Relaxed structures: amorphous Al93Si7 oxynitride with 39% N

A learned potential made each cell by melting and quenching, and DFT then relaxed it at 0 K.

A cell of the glass, with its volume free (Al39N21O33Si3), relaxed in r2SCAN+rVV10:
96
Lattice="10.1322 0 0 0 10.1322 0 0 0 10.1322" pbc="T T T"
N 2.604 2.13 0.069
N 7.251 7.765 0.119
Al 2.562 6.328 0.347
O 4.549 10.104 0.288
Al 4.792 4.108 0.357
O 7.639 0.412 0.704
O 0.231 1.162 0.677
Al 5.659 7.164 0.923
Si 7.767 4.65 0.95
O 1.782 4.669 0.96
Al 6.571 1.761 1.19
N 6.136 5.28 1.17
N 9.075 5.654 1.285
O 7.883 3.051 1.431
Al 8.42 7.367 1.5
Al 9.191 0.309 1.593
N 9.731 8.642 1.587
Al 2.272 3.086 2.01
N 1.954 6.974 2.023
Al 4.583 9.882 2.027
N 4.151 3.647 2.057
Al 0.583 5.379 2.226
O 5.203 8.228 2.328
N 5.579 1.139 2.727
N 0.52 3.625 2.883
Al 5.56 4.69 2.894
O 7.466 7.074 2.909
O 3.091 9.408 2.871
Al 8.921 3.049 3.007
Al 3.467 7.547 3.032
Al 0.661 7.97 2.996
O 8.95 1.232 3.121
N 2.484 1.96 3.571
Al 4.319 2.365 3.599
O 4.92 6.218 3.615
N 7.64 4.184 3.81
N 10.116 6.43 3.899
Al 2.131 0.231 4.019
Al 8.322 5.92 4
O 0.531 9.511 3.983
Al 6.4 7.845 4.112
O 7.458 9.378 4.174
Al 9.018 0.04 4.474
Al 6.027 0.398 4.495
Al 1.346 3.151 4.494
O 5.071 3.84 4.476
O 2.344 4.631 4.736
N 2.874 7.23 4.755
Al 3.934 5.482 4.919
O 5.198 8.881 5.022
Al 1.392 6.179 5.07
O 4.714 1.425 5.203
Al 6.701 3.349 5.223
O 7.235 6.666 5.276
O 7.166 1.568 5.374
O 0.201 2.671 5.716
O 2.69 10.064 5.681
Al 3.608 8.517 5.82
O 9.116 0.109 6.247
Al 3.538 1.273 6.508
O 4.197 5.444 6.643
Al 7.147 5.769 6.745
N 6.833 4.024 6.849
Al 7.683 0.902 6.938
O 2.859 2.808 6.853
N 1.457 5.861 6.882
O 0.893 8.418 6.898
Al 2.789 4.488 7.216
Al 0.003 2.583 7.451
Al 0.029 9.711 7.523
Si 1.818 7.35 7.647
N 3.44 7.925 7.605
O 8.701 6.25 7.733
O 8.423 2.129 7.98
O 6.167 6.519 8.031
O 6.858 9.985 8.017
O 3.912 0.523 8.09
O 0.828 1.068 8.163
Al 0.156 5.579 8.202
Al 4.417 6.38 8.265
Al 7.079 3.259 8.449
N 0.598 3.876 8.53
O 9.386 9.156 9.019
N 3.529 4.82 9.134
Al 7.566 6.419 9.075
N 1.175 6.92 9.243
Al 3.709 9.005 9.166
O 7.726 4.612 9.429
Al 7.627 9.402 9.446
Al 4.284 1.499 9.508
Al 2.013 3.782 9.586
Si 1.407 1.004 9.751
N 5.755 2.6 9.766
O 1.938 9.539 9.782
N 4.148 7.305 10.027
Al 0.528 8.41 10.121

A cell of the glass, with its volume free (Al39N21O33Si3), relaxed in r2SCAN+rVV10:
96
Lattice="10.1836 0 0 0 10.1836 0 0 0 10.1836" pbc="T T T"
Al 3.623 5.818 0.047
O 5.477 9.908 0.107
Al 2.108 3.151 0.373
Al 7.954 9.674 0.353
O 9.023 5.276 0.469
O 5.234 6.554 0.611
O 9.581 0.509 0.683
O 3.502 4.175 0.847
Al 1.162 7.898 0.822
Al 4.99 3.144 0.96
O 2.427 6.709 1.225
Al 8.588 6.842 1.188
Al 9.253 3.642 1.29
O 1.655 9.484 1.366
O 7.89 2.556 1.59
N 0.759 2.909 1.627
Si 5.307 0.065 1.697
O 6.017 4.349 1.835
Al 0.609 1.024 1.992
N 4.965 1.684 1.988
O 10.069 7.419 1.965
N 7.082 9.896 2.125
Al 5.8 6.058 2.315
N 7.483 6.898 2.591
N 4.243 9.286 2.665
Si 2.568 9.465 2.737
Al 7.845 1.275 2.788
Al 7.237 3.695 2.969
Al 2.673 6.557 2.98
N 9.042 4.362 3.064
O 2.01 0.747 3.221
Al 0.67 3.787 3.324
O 4.381 6.524 3.267
O 9.533 1.071 3.386
Al 7.434 8.548 3.373
Al 4.973 2.079 3.741
O 1.828 5.185 3.669
N 1.875 8.129 3.746
Al 0.071 7.631 3.777
Al 8.178 5.745 3.963
N 6.859 2.264 4.07
O 9.044 8.871 4.166
O 4.142 3.518 4.363
N 6.487 5.306 4.412
Al 4.724 9.398 4.511
O 1.532 2.884 4.597
O 6.195 8.382 4.592
N 4.239 0.908 4.921
O 9.57 6.372 4.87
Al 5.038 6.836 4.934
Al 9.647 0.196 4.964
Al 2.36 1.373 5.068
Al 2.641 4.381 5.162
Al 5.364 4.298 5.414
O 1.16 0.017 5.52
Al 2.106 8.587 5.642
N 3.94 8.291 5.749
Al 7.598 2.586 5.764
N 4.101 5.518 5.941
O 8.392 0.935 6.038
O 8.717 3.866 6.091
Al 9.815 5.195 6.237
Al 4.686 1.617 6.582
N 1.349 4.595 6.554
N 5.981 3.064 6.699
O 1.114 7.668 6.743
N 2.902 2.015 6.976
O 8.416 8.568 7.166
Al 7.576 10.063 7.283
N 5.685 0.239 7.406
Al 4.528 8.974 7.428
Al 1.471 3.016 7.526
Al 4.065 6.169 7.609
N 9.607 5.84 8.062
O 5.331 7.445 8.054
Al 1.319 5.481 8.17
N 2.956 9.458 8.171
O 0.614 1.537 8.255
Al 1.853 8.114 8.274
Al 5.878 3.877 8.353
Al 9.156 7.676 8.424
Al 2.398 0.916 8.479
O 4.59 4.949 8.769
O 7.103 5.167 8.847
N 2.66 6.547 8.752
N 7.834 0.567 9.002
Al 6.021 0.907 9.121
O 1.477 3.975 9.107
Si 8.708 4.826 9.076
Al 9.374 1.484 9.311
O 8.967 3.246 9.397
Al 6.324 6.906 9.43
O 0.454 8.128 9.406
O 5.683 2.607 9.558
N 7.924 7.807 9.931
O 2.754 1.662 10.003

A cell of the glass, with its volume free (Al40N22O33Si3), relaxed in r2SCAN+rVV10:
98
Lattice="10.2905 0 0 0 10.2905 0 0 0 10.2905" pbc="T T T"
Al 2.882 0.249 0.267
Al 1.832 5.616 0.45
N 4.972 6.386 0.453
O 2.45 1.959 0.759
O 0.248 8.606 0.799
Al 8.147 0.551 0.859
O 7.018 9.437 0.906
O 1.17 4.085 1.01
N 7.308 2.129 1.198
O 8.978 4.636 1.347
Al 5.356 9.813 1.432
Al 5.486 2.403 1.689
O 2.789 9.458 1.726
O 1.941 6.612 1.947
O 8.609 7.293 1.863
Al 1.418 8.35 2.038
Al 8.619 3.054 2.098
Al 5.409 6.594 2.122
Al 1.563 2.773 2.192
O 10.139 2.206 2.332
O 8.848 10.203 2.338
Al 7.749 8.756 2.393
N 4.902 0.789 2.747
Al 8.537 5.693 2.72
O 5.773 8.327 2.725
O 6.733 5.777 2.97
Al 3.2 0.148 3.194
Al 0.042 0.557 3.159
N 5.335 3.386 3.234
O 1.842 1.27 3.309
Al 2.573 5.824 3.437
O 4.202 6.464 3.396
O 2.283 4.052 3.467
N 0.744 9.051 3.587
N 8.119 3.812 3.696
Si 6.494 4.372 3.878
Al 5.346 1.833 4.232
O 8.023 8.882 4.22
O 9.311 6.342 4.281
Al 4.741 7.937 4.264
Al 9.696 8.092 4.36
O 3.445 9.123 4.4
O 1.889 6.878 4.726
N 9.42 1.026 4.784
Si 8.004 0.047 5.112
Al 8.433 2.664 5.077
Al 2.899 3.479 5.102
N 6.859 1.364 5.279
Al 1.779 8.773 5.282
O 4.02 2.079 5.365
O 6.285 4.687 5.446
Al 0.587 1.227 5.939
Al 9.314 5.602 5.912
N 5.319 7.476 5.922
N 3.412 5.045 5.963
O 10.224 8.553 5.983
O 1.918 0.079 6.107
N 1.623 2.681 6.133
O 9.266 3.806 6.2
Si 2.253 6.228 6.246
Al 5.128 5.561 6.439
Al 3.112 1.296 6.743
N 7.63 9.567 6.656
N 0.682 5.72 6.821
Al 6.883 7.841 6.847
O 8.05 6.396 6.907
O 4.556 0.011 7.003
Al 6.285 0.591 6.999
Al 0.662 3.862 7.107
N 2.535 7.665 7.181
Al 4.276 8.49 7.245
O 9.825 0.929 7.337
Al 9.372 9.45 7.316
N 5.735 5.454 8.236
Al 0.779 7.119 8.176
O 5.798 8.281 8.291
O 6.397 1.665 8.382
O 3.347 2.111 8.357
Al 7.597 5.297 8.362
Al 9.547 2.075 8.716
N 9.81 8.395 8.662
N 0.631 3.263 8.823
N 8.374 3.744 9.027
Al 4.804 1.629 9.241
O 1.843 10.108 9.291
Al 6.04 7.009 9.458
Al 2.266 3.028 9.583
O 2.957 4.737 9.64
O 7.787 6.641 9.604
Al 4.714 4.849 9.722
Al 0.235 9.74 9.724
Al 6.991 2.818 9.764
N 0.381 6.129 9.759
N 9.322 0.78 9.889
Al 9.959 4.4 10.067
N 4.633 0.176 10.234
N 5.212 3.164 10.268
Al 9.355 7.377 10.285

A cell of the glass, with its volume free (Al42N22O36Si3), relaxed in r2SCAN+rVV10:
103
Lattice="10.4661 0 0 0 10.4661 0 0 0 10.4661" pbc="T T T"
N 0.015 7.2 0.016
N 2.323 2.745 0.354
O 7.572 6.871 0.607
O 9.835 2.785 0.744
Al 3.779 7.476 0.734
N 4.227 5.592 0.805
N 5.65 1.489 0.915
N 5.199 8.642 0.868
Al 10.31 8.929 0.891
O 1.345 9.922 0.885
Si 2.964 4.317 0.966
Al 3.803 1.683 1.143
Al 0.861 3.257 1.547
N 1.563 4.954 1.619
Al 0.285 6.231 1.627
O 9.195 10.1 1.908
Al 9.469 1.461 1.977
O 3.993 3.436 2.034
O 9.312 5.414 2.163
Al 7.804 6.29 2.26
Al 1.721 0.35 2.395
O 0.42 7.817 2.444
N 3.601 0.434 2.535
Al 4.82 4.96 2.538
O 3.266 7.902 2.455
Al 6.306 1.38 2.61
O 7.986 2.151 2.575
O 6.578 4.969 2.582
Al 4.731 9.291 2.625
N 0.647 1.89 2.798
O 6.463 10.139 2.933
Al 8.051 9.378 3.178
Al 7.389 3.599 3.415
N 7.69 7.623 3.439
Al 1.812 8.165 3.465
N 5.957 2.549 4.038
N 1.542 9.9 3.983
O 4.095 4.963 4.198
Al 3.209 0.293 4.424
O 2.945 2.136 4.532
Al 1.232 2.601 4.516
O 8.461 4.464 4.492
O 4.497 9.278 4.479
Al 4.325 3.202 4.648
O 8.857 10.141 4.644
N 1.316 4.417 4.737
Al 10.127 5.005 4.905
O 1.774 7.187 5.019
Al 7.993 7.115 5.116
Al 0.166 10.277 5.149
Al 2.679 5.58 5.247
O 9.774 6.749 5.272
Al 6.336 2.006 5.849
N 0.489 1.513 5.888
O 6.243 0.187 6.019
Si 4.813 9.708 6.058
Si 0.528 7.468 6.179
Al 7.937 10.017 6.19
N 3.52 0.246 6.318
O 4.919 2.976 6.326
Al 7.982 4.373 6.263
O 7.178 5.938 6.311
O 7.532 8.349 6.261
N 0.348 9.048 6.537
N 7.8 2.655 6.614
O 9.722 4.508 6.61
Al 2.054 1.106 6.971
Al 9.473 2.003 7.017
N 3.267 5.929 6.962
O 5.043 8.405 7.036
N 8.864 0.302 7.544
Al 6.717 7.279 7.489
O 0.483 6.626 7.612
N 2.538 2.726 7.773
Al 4.358 2.47 7.914
Al 2.943 4.526 8.035
Al 3.998 7.256 8.016
Al 0.037 4.748 8.135
Al 10.375 9.872 8.113
N 1.375 0.402 8.614
O 5.564 1.513 8.641
O 10.261 2.877 8.562
O 7.964 7.586 8.707
O 4.434 4.029 8.933
N 5.557 6.746 8.927
O 1.57 5.032 9.084
Al 8.196 0.09 9.224
Al 1.472 2.202 9.206
Al 1.322 6.847 9.244
O 9.189 5.005 9.307
N 2.806 7.937 9.493
O 6.731 9.688 9.583
O 8.037 1.723 9.844
Al 5.496 5.139 9.809
Al 8.861 6.653 9.841
O 9.619 9.633 9.78
Al 2.32 9.808 9.804
Al 8.81 3.343 9.866
Al 6.372 2.307 9.952
O 6.896 3.996 10.055
Al 6.501 7.947 10.1
O 3.663 0.35 10.195
Al 5.324 10.327 10.458

A cell of the glass, with its volume free (Al40N22O33Si3), relaxed in r2SCAN+rVV10:
98
Lattice="10.269 0 0 0 10.269 0 0 0 10.269" pbc="T T T"
Al 3.949 5.375 0.265
O 5.707 8.462 0.291
Al 4.388 2.402 0.358
Al 1.3 7.375 0.404
Al 1.033 0.378 0.493
O 4.105 0.62 0.464
N 0.14 3.922 0.533
N 7.488 3.156 0.61
N 2.105 9.039 0.64
N 7.892 6.18 0.662
Al 6.105 6.744 0.684
Si 1.659 3.436 1.166
O 9.787 0.097 1.323
N 6.896 0.636 1.258
Al 5.38 9.889 1.356
N 1.537 1.79 1.637
Al 8.958 3.543 1.605
O 0.361 6.793 1.745
N 4.808 6.024 1.831
O 5.043 3.055 1.886
Al 8.929 6.854 2.02
Al 8.249 10.028 2.113
Al 6.762 2.296 2.276
O 7.796 8.328 2.383
Al 2.716 9.115 2.365
N 2.374 4.227 2.618
Al 0.274 0.894 2.883
Al 4.445 4.453 2.937
O 2.605 7.451 2.906
N 4.55 9.263 2.86
N 8.337 2.909 3.154
Al 4.423 7.304 3.209
O 1.598 10.024 3.343
Al 2.119 5.869 3.506
O 9.075 0.053 3.693
Al 2.076 2.689 3.688
O 6.1 1.396 3.764
O 8.776 6.565 3.802
Al 7.422 7.71 4.018
O 3.333 1.529 4.126
O 0.448 2.154 4.123
O 3.758 5.835 4.249
Al 4.679 0.351 4.283
O 5.862 7.074 4.331
O 5.346 4.07 4.476
Al 9.06 2.677 4.859
O 1.12 5.831 4.948
Al 1.788 9.636 5.05
Al 6.101 2.574 5.132
Al 10.031 6.921 5.057
N 0.278 8.659 5.161
O 3.521 9.27 5.315
Si 9.249 9.776 5.341
O 2.386 3.41 5.405
Al 5.155 5.724 5.393
O 7.787 8.812 5.362
O 9.719 4.078 5.833
O 8.99 1.08 5.917
Al 3.298 1.966 5.911
O 7.544 3.127 5.93
N 5.026 1.408 6.097
Al 1.135 4.397 6.129
O 1.793 0.763 6.259
O 6.527 5.427 6.525
O 9.006 6.538 6.464
Al 8.207 4.711 6.663
Al 3.789 8.557 6.885
N 4.351 6.784 7.006
Al 8.21 8.038 6.974
N 9.358 9.395 7.345
O 2.06 5.055 7.555
O 2.081 8.097 7.555
Al 8.508 0.712 7.665
Si 1.529 1.419 7.757
O 3.115 2.135 7.82
Al 5.267 1.042 7.874
Al 5.873 6.27 7.929
N 0.754 2.887 7.985
Al 2.8 6.539 8.006
Al 0.58 8.859 8.187
N 4.423 9.573 8.267
N 6.9 0.312 8.4
N 7.183 7.542 8.367
Al 2.335 3.618 8.558
N 8.486 4.791 8.559
N 1.422 0.197 8.924
Al 6.161 9.009 8.895
O 8.826 1.829 8.993
Al 9.654 3.408 9.129
O 5.491 2.271 9.241
Al 8.694 6.562 9.25
O 0.017 7.523 9.333
N 5.529 5.495 9.556
Al 3.175 9.816 9.59
O 2.676 6.465 9.822
Al 7.193 1.593 9.86
Al 7.157 4.607 9.919
N 3.023 3.689 10.264

A cell of the glass, with its volume free (Al39N21O33Si3), relaxed in r2SCAN+rVV10:
96
Lattice="10.2531 0 0 0 10.2531 0 0 0 10.2531" pbc="T T T"
Al 4.447 4.01 0.11
Al 1.477 0.864 0.155
O 6.405 7.479 0.384
Si 8.718 0.824 0.645
N 6.357 4.266 0.553
O 0.231 4.386 0.681
N 4.802 9.901 0.81
Al 5.746 1.218 1.046
N 1.619 9.467 1.003
O 4.44 2.404 1.147
Al 9.49 5.838 1.107
N 8.794 9.425 1.111
O 3.402 4.878 1.285
O 1.745 2.055 1.481
Al 5.475 8.334 1.512
O 0.338 7.146 1.814
Al 3.276 9.471 1.81
N 9.174 1.871 1.879
Al 0.295 3.059 1.885
O 3.835 7.736 1.955
Al 0.083 8.989 1.989
Al 6.749 4.669 2.256
O 8.372 5.473 2.39
Al 3.276 2.178 2.458
Al 3.731 6.034 2.51
O 6.394 1.157 2.701
O 6.086 8.732 3.084
N 3.519 0.4 3.243
Al 7.925 1.936 3.204
O 5.321 5.432 3.159
O 0.668 3.947 3.289
O 7.383 3.579 3.497
Al 0.874 7.071 3.568
Al 5.401 0.073 3.658
N 0.61 9.007 3.835
O 3.449 3.247 3.946
N 2.519 6.258 3.962
Al 2.025 4.451 4.193
Al 8.584 4.89 4.203
Al 2.124 10.015 4.371
O 9.947 6.204 4.475
O 8.506 1.188 4.701
Al 6.501 8.15 4.742
Al 5.67 5.689 4.909
N 7.307 6.308 4.859
O 1.18 1.117 4.975
O 8.252 8.74 5.041
Al 9.517 10.012 5.015
O 4.928 7.239 5.274
O 5.684 9.767 5.282
O 6.041 2.174 5.384
Al 4.518 2.914 5.442
Al 8.784 7.095 5.447
Al 3.19 7.331 5.517
O 3.055 9.191 5.64
N 8.854 3.844 5.704
O 1.655 3.741 5.78
Al 7.732 2.403 5.932
Si 1.792 2.104 6.088
O 5.009 4.537 6.163
Al 4.409 10.243 6.406
N 3.409 1.779 6.502
Al 0.063 3.914 6.682
O 9.829 10.051 6.834
N 2.485 6.672 6.993
N 9.357 7.042 7.111
O 0.685 2.217 7.313
N 7.91 1.798 7.703
Al 0.859 6.648 7.747
Si 5.539 4.567 7.827
Al 9.396 8.666 7.834
Al 9.617 1.225 7.909
N 5.187 0.013 8.021
N 7.211 4.714 8.211
N 0.236 4.892 8.174
Al 8.782 5.646 8.224
Al 6.898 0.403 8.444
Al 3.605 2.211 8.388
Al 3.428 6.687 8.53
N 5.199 3.056 8.606
O 7.94 9.167 8.708
O 0.545 8.277 8.807
N 4.905 5.757 8.86
O 2.806 0.831 9.241
Al 7.01 3.018 9.192
O 2.737 3.527 9.271
O 3.323 8.286 9.311
Al 4.128 9.81 9.355
Al 1.388 4.597 9.592
O 1.946 6.299 9.642
O 10.04 1.039 9.683
Al 6.636 5.821 9.811
N 8.563 6.454 9.905
Al 1.715 8.034 10.06
N 7.198 1.297 10.159
Al 8.024 8.184 10.247
